Relaxed structures: P-6m2 WN(0001) on Fm-3m Pd(111)

7 cells of WN(0001) on 7 of Pd(111), with [5-1-40] along [2-31]; the film is strained by −3.1% and −3.1% in the plane and +2.4% along its normal. The learned potential PET-MAD placed the film on the substrate, for up to three pairs of terminations. DFT then relaxed up to 6 Å on each side of the interface, with the rest of the substrate held and the rest of the film rigid, and the same atoms of each slab alone.

The interface (28 N, 42 Pd and 28 W atoms), relaxed in r2SCAN+rVV10:
98
Lattice="-1.3779 7.1597 0 -5.5115 -4.7731 0 0 0 38.4" pbc="T T F"
Pd -5.509 -1.591 7.439
Pd -2.753 -1.591 7.439
Pd -4.131 0.795 7.439
Pd -1.375 0.795 7.439
Pd -5.509 3.182 7.439
Pd -2.753 3.182 7.439
Pd -1.375 5.568 7.439
Pd -5.511 -3.185 9.694
Pd -4.133 -0.799 9.694
Pd -1.377 -0.799 9.694
Pd -5.51 1.588 9.694
Pd -2.755 1.588 9.694
Pd -4.133 3.975 9.694
Pd -1.377 3.975 9.694
Pd -4.134 -2.387 11.922
Pd -5.511 0 11.922
Pd -2.756 0 11.922
Pd 0 0 11.922
Pd -4.134 2.387 11.922
Pd -1.378 2.387 11.922
Pd -2.756 4.773 11.922
Pd -5.514 3.183 14.147
Pd -5.521 -1.598 14.172
Pd -2.76 -1.587 14.161
Pd -4.133 0.796 14.159
Pd -1.383 0.791 14.162
Pd -2.76 3.19 14.172
Pd -1.372 5.565 14.171
Pd -5.515 -3.207 16.417
Pd -4.154 -0.792 16.41
Pd -1.369 -0.812 16.41
Pd -5.492 1.606 16.413
Pd -2.747 1.61 16.411
Pd -4.161 3.991 16.415
Pd -1.379 3.98 16.443
Pd -2.752 0.002 18.618
Pd -4.197 -2.359 18.72
Pd -5.511 0.063 18.705
Pd -6.875 2.325 18.729
Pd -4.086 2.432 18.723
Pd -1.329 2.365 18.712
Pd -2.807 4.744 18.706
W -5.348 -1.04 21
W -2.787 0.006 21.049
W -0.24 1.079 21.004
W -4.985 1.672 20.997
W -2.408 2.739 21.005
W -4.503 4.427 21.005
W -1.98 5.471 21.004
N -4.741 -2.5 22.52
N -2.185 -1.474 22.517
N -4.369 0.226 22.515
N -1.805 1.266 22.514
N -6.527 1.95 22.522
N -3.977 2.952 22.522
N -1.407 3.983 22.496
W -3.179 -2.725 23.948
W -5.35 -1.021 23.949
W -0.226 1.029 23.948
W -4.955 1.71 23.947
W -1.993 5.458 23.948
W -2.788 0.006 23.958
W -2.396 2.738 23.95
N -4.755 -2.493 25.419
N -2.196 -1.469 25.418
N -4.362 0.235 25.419
N -1.804 1.259 25.417
N -6.527 1.94 25.422
N -3.968 2.963 25.423
N -1.409 3.986 25.417
W -3.181 -2.723 26.895
W -5.347 -1.018 26.895
W -2.788 0.005 26.895
W -0.229 1.027 26.895
W -4.953 1.709 26.895
W -2.394 2.732 26.895
W -2 5.46 26.895
N -4.756 -2.495 28.304
N -2.198 -1.472 28.304
N -4.363 0.232 28.304
N -1.804 1.255 28.304
N -6.528 1.937 28.304
N -3.969 2.96 28.304
N -1.41 3.983 28.304
W -3.181 -2.722 29.825
W -5.346 -1.017 29.825
W -2.787 0.006 29.825
W -0.228 1.029 29.825
W -4.952 1.711 29.825
W -2.393 2.733 29.825
W -2 5.461 29.825
N -4.757 -2.495 30.997
N -2.198 -1.472 30.997
N -4.363 0.232 30.997
N -1.804 1.255 30.997
N -6.528 1.937 30.997
N -3.969 2.96 30.997
N -1.41 3.982 30.997

The strained slab of P-6m2 WN(0001) alone (28 N and 28 W atoms), relaxed in r2SCAN+rVV10:
56
Lattice="-1.3779 7.1597 0 -5.5115 -4.7731 0 0 0 23.04" pbc="T T F"
W -3.187 -2.728 6.51
W -5.352 -1.023 6.51
W -2.793 -0.001 6.51
W -0.234 1.022 6.51
W -4.958 1.704 6.51
W -2.399 2.727 6.51
W -2.006 5.454 6.51
N -4.762 -2.503 7.986
N -2.204 -1.48 7.986
N -4.369 0.224 7.986
N -1.81 1.247 7.986
N -6.534 1.929 7.986
N -3.975 2.952 7.986
N -1.416 3.975 7.986
W -3.19 -2.726 9.432
W -5.355 -1.021 9.432
W -2.796 0.002 9.432
W -0.237 1.025 9.432
W -4.961 1.706 9.432
W -2.402 2.729 9.432
W -2.009 5.457 9.432
N -4.763 -2.501 10.909
N -2.204 -1.478 10.909
N -4.37 0.227 10.909
N -1.811 1.25 10.909
N -6.535 1.932 10.909
N -3.976 2.954 10.909
N -1.417 3.977 10.909
W -3.188 -2.723 12.378
W -5.354 -1.018 12.378
W -2.795 0.004 12.378
W -0.236 1.027 12.378
W -4.96 1.709 12.378
W -2.401 2.732 12.378
W -2.007 5.459 12.378
N -4.763 -2.495 13.787
N -2.204 -1.473 13.787
N -4.37 0.232 13.787
N -1.811 1.255 13.787
N -6.535 1.937 13.787
N -3.976 2.96 13.787
N -1.417 3.982 13.787
W -3.188 -2.722 15.308
W -5.353 -1.017 15.308
W -2.794 0.006 15.308
W -0.235 1.028 15.308
W -4.959 1.71 15.308
W -2.4 2.733 15.308
W -2.006 5.461 15.308
N -4.764 -2.495 16.48
N -2.205 -1.473 16.48
N -4.37 0.232 16.48
N -1.811 1.255 16.48
N -6.535 1.937 16.48
N -3.976 2.96 16.48
N -1.417 3.982 16.48
